Relaxed structures: Im-3m W(100) on Pca21 HfO2(100)

5 cells of W(100) on 2 of HfO2(100), with [02-1] along [011]; the film is strained by +0.9% and +0.4% in the plane and −0.4% along its normal. The learned potential PET-MAD placed the film on the substrate, for up to three pairs of terminations. DFT then relaxed up to 6 Å on each side of the interface, with the rest of the substrate held and the rest of the film rigid, and the same atoms of each slab alone.

The interface (Hf28O56W40), relaxed in r2SCAN+rVV10:
124
Lattice="5.0147 5.0371 0 -5.0147 5.0371 0 0 0 44.8" pbc="T T F"
O 0.014 3.817 7.233
O 0.014 8.854 7.233
O -2.552 6.164 7.419
O 2.463 6.164 7.419
Hf 1.203 2.534 8.168
Hf 1.203 7.571 8.168
Hf -1.223 4.989 8.349
Hf 3.792 4.989 8.349
O -2.295 3.434 9.036
O 2.72 3.434 9.036
O 0.083 1.286 9.284
O 0.083 6.323 9.284
O 0.109 3.794 9.823
O 0.11 8.831 9.823
O -2.277 5.881 10.162
O 2.738 5.881 10.162
Hf -1.196 2.518 10.758
Hf -1.197 7.554 10.758
Hf -3.836 5.009 11.083
Hf 1.179 5.009 11.083
O -2.835 3.27 11.655
O 2.18 3.27 11.655
O -0.183 1.26 12.075
O -0.183 6.297 12.075
O -0.191 3.772 12.382
O -0.191 8.809 12.382
O -2.869 5.731 12.87
O 2.146 5.731 12.87
Hf 1.165 2.522 13.388
Hf 1.165 7.559 13.388
Hf -1.165 5.04 13.729
Hf 3.85 5.04 13.729
O -2.146 3.213 14.247
O 2.869 3.213 14.247
O 0.203 1.261 14.785
O 0.203 6.298 14.785
O 0.203 3.779 14.944
O 0.203 8.816 14.944
O -2.146 5.731 15.481
O 2.869 5.731 15.481
Hf -1.165 2.521 15.999
Hf -1.165 7.559 15.999
Hf -3.849 5.04 16.34
Hf 1.165 5.04 16.34
O -2.869 3.213 16.859
O 2.146 3.213 16.859
O -0.203 1.261 17.396
O -0.203 6.298 17.396
O -0.203 3.779 17.555
O -0.203 8.816 17.555
O -2.869 5.731 18.092
O 2.146 5.731 18.092
Hf 1.165 2.522 18.61
Hf 1.165 7.559 18.61
Hf -1.165 5.04 18.952
Hf 3.85 5.04 18.952
O -2.146 3.213 19.47
O 2.869 3.213 19.47
O 0.196 6.272 19.905
O 0.202 1.254 20.015
O 0.198 3.762 20.192
O 0.23 8.8 20.253
O -2.167 5.713 20.705
O 2.865 5.8 20.7
Hf -1.15 2.531 21.244
Hf -1.172 7.537 21.214
Hf 1.202 5.017 21.512
Hf -3.833 5.023 21.674
O 2.199 3.244 22.085
O -0.042 6.353 22.34
O -2.674 3.321 22.443
O -0.154 1.307 22.622
O -0.135 3.818 22.892
O -0.182 8.848 22.986
O 2.175 5.725 23.304
O -2.765 5.826 23.316
Hf 1.292 2.565 23.839
Hf 0.923 7.202 23.913
Hf -1.59 4.435 24.23
Hf 3.873 5.223 24.255
O 2.798 3.546 24.797
O -0.504 6.058 24.823
O 0.502 1.196 25.202
O -3.344 3.64 25.153
W -0.093 2.603 26.617
W -3.951 4.92 26.724
W 2.249 7.283 26.682
W 2.997 3.844 26.782
W -0.794 5.92 26.794
W 1.092 4.908 28.233
W -2.896 6.923 28.246
W 0.054 7.931 28.242
W -1.893 3.98 28.293
W 4.053 5.861 28.275
W 0.088 2.897 29.829
W 2.087 6.932 29.835
W 3.088 3.893 29.881
W -3.933 4.918 29.87
W -0.915 5.933 29.89
W -1.916 3.912 31.419
W 1.088 4.914 31.413
W 4.085 5.918 31.42
W -2.935 6.927 31.414
W 0.086 7.937 31.412
W 0.082 2.9 33.012
W 3.091 3.907 33.012
W -3.929 4.915 33.012
W -0.92 5.922 33.012
W 2.088 6.93 33.012
W -1.924 3.908 34.546
W 1.085 4.915 34.546
W 4.094 5.923 34.546
W -2.927 6.93 34.546
W 0.082 7.938 34.546
W 0.081 2.901 36.194
W 3.089 3.909 36.194
W -3.931 4.916 36.194
W -0.922 5.924 36.194
W 2.087 6.931 36.194
W -1.931 3.908 37.573
W 1.078 4.915 37.573
W 4.087 5.923 37.573
W -2.934 6.93 37.573
W 0.075 7.938 37.573

The strained slab of Im-3m W(100) alone (W40), relaxed in r2SCAN+rVV10:
40
Lattice="5.0147 5.0371 0 -5.0147 5.0371 0 0 0 24" pbc="T T F"
W 0.073 2.92 6.632
W 3.082 3.927 6.632
W -3.938 4.934 6.632
W -0.929 5.942 6.632
W 2.079 6.949 6.632
W -1.934 3.928 8.008
W 1.075 4.936 8.008
W 4.084 5.943 8.008
W -2.937 6.95 8.008
W 0.072 7.958 8.008
W 0.072 2.921 9.655
W 3.081 3.928 9.655
W -3.94 4.935 9.655
W -0.931 5.943 9.655
W 2.078 6.95 9.655
W -1.934 3.929 11.191
W 1.075 4.936 11.191
W 4.083 5.944 11.191
W -2.937 6.951 11.191
W 0.072 7.959 11.191
W 0.071 2.921 12.797
W 3.08 3.928 12.797
W -3.941 4.935 12.797
W -0.932 5.943 12.797
W 2.077 6.95 12.797
W -1.935 3.929 14.331
W 1.074 4.936 14.331
W 4.082 5.944 14.331
W -2.938 6.951 14.331
W 0.071 7.958 14.331
W 0.069 2.922 15.979
W 3.078 3.93 15.979
W -3.942 4.937 15.979
W -0.934 5.944 15.979
W 2.075 6.952 15.979
W -1.942 3.929 17.358
W 1.067 4.936 17.358
W 4.076 5.944 17.358
W -2.945 6.951 17.358
W 0.064 7.958 17.358
